Relaxed surfaces of TaReO6 (P21)

Miller indices refer to the conventional cell with roughly a = 5.3 Å, b = 7.8 Å, c = 5.2 Å, beta = 90.3°. A slab's termination, or an adsorbate's site, needn't be the most stable one. Unless it was free, the lattice is the bulk crystal's, which may come from another functional.

A (010) slab (24 O, 4 Re and 4 Ta atoms), relaxed in r2SCAN with the first 14 atoms held:
32
Lattice="5.2019 0 0 -0.0117 5.3206 0 0 0 30.3725" pbc="T T F"
Re 2.587 2.666 12.949
O 1.182 1.545 12.958
O 1.536 4.113 12.964
Ta 5.098 5.316 13.433
O 3.64 1.207 13.537
O 4.021 3.715 13.543
O 2.143 2.716 15.144
O 0.354 0.051 15.229
O 3.654 1.207 16.811
Re 2.604 2.654 16.796
O 4.008 3.776 16.805
Ta 0.092 0.004 17.28
O 1.169 1.606 17.39
O 1.55 4.114 17.384
O 2.335 2.589 7.154
Re 2.576 2.598 8.81
O 3.888 1.294 8.949
O 3.883 3.908 8.934
O 1.339 1.305 9.329
O 1.333 3.892 9.318
Ta 5.151 5.258 9.594
O 2.984 2.611 11.27
O 4.843 5.246 11.332
O 3.114 2.599 18.968
O 4.818 5.267 19.028
Re 2.647 2.595 20.615
O 1.344 1.339 20.708
O 1.323 3.833 20.708
O 3.777 1.35 21.317
O 3.75 3.857 21.329
Ta 5.184 5.253 21.276
O 0.441 5.257 22.939

A (120) slab (48 O, 8 Re and 8 Ta atoms), relaxed in r2SCAN with the first 24 atoms held:
64
Lattice="5.2019 0 0 -0.0234 13.1314 0 0 0 27.1336" pbc="T T F"
Ta 0.081 0.814 11.421
Ta 5.086 7.373 11.416
O 3.643 2.064 11.746
O 1.159 8.906 11.939
O 3.617 8.293 12.21
O 1.157 2.047 12.449
Re 2.592 3.245 12.582
Re 2.563 9.821 12.589
O 4.813 12.848 12.844
O 0.33 6.366 12.904
O 3.996 4.149 13.246
O 1.512 10.985 13.449
O 3.998 10.322 13.685
O 1.538 4.083 13.913
O 3.035 1.919 14.332
O 2.12 8.574 14.397
Ta 0.069 5.126 14.539
Ta 5.074 11.684 14.534
O 3.631 6.375 14.863
O 1.17 0.087 15.056
O 3.605 12.605 15.328
O 1.146 6.359 15.566
Re 2.575 1.001 15.706
Re 2.58 7.557 15.699
O 0.016 2.608 7.006
O 0.34 9.211 7.038
O 3.043 6.785 8.11
O 2.229 0.331 8.212
O 3.516 11.067 8.357
Ta 5.037 9.876 8.543
Ta 5.181 3.341 8.561
O 1.134 4.886 8.622
O 3.46 4.122 8.846
O 1.164 11.079 9.182
Re 2.621 5.733 9.34
Re 2.564 12.304 9.363
O 0.338 2.046 9.849
O 4.8 8.505 9.769
O 4.084 12.92 10.097
O 1.558 6.74 10.36
O 4.05 5.991 10.506
O 1.608 12.966 10.806
O 3.02 10.699 11.193
O 2.13 4.232 11.267
O 4.778 4.103 15.987
O 0.383 10.767 16.045
O 4.048 8.474 16.28
O 1.528 2.249 16.501
O 3.973 1.493 16.858
O 1.629 8.419 17.067
O 3.081 6.265 17.5
Ta 5.172 2.766 17.63
Ta 0.011 9.296 17.619
O 2.022 12.987 17.563
O 3.686 10.753 17.996
O 0.94 4.593 18.291
O 3.615 3.73 18.651
Re 2.555 5.125 18.679
Re 2.403 11.712 18.662
O 4.7 8.301 18.944
O 1.013 10.668 18.894
O 0.558 1.936 19.038
O 2.873 12.359 20.143
O 2.568 5.838 20.203
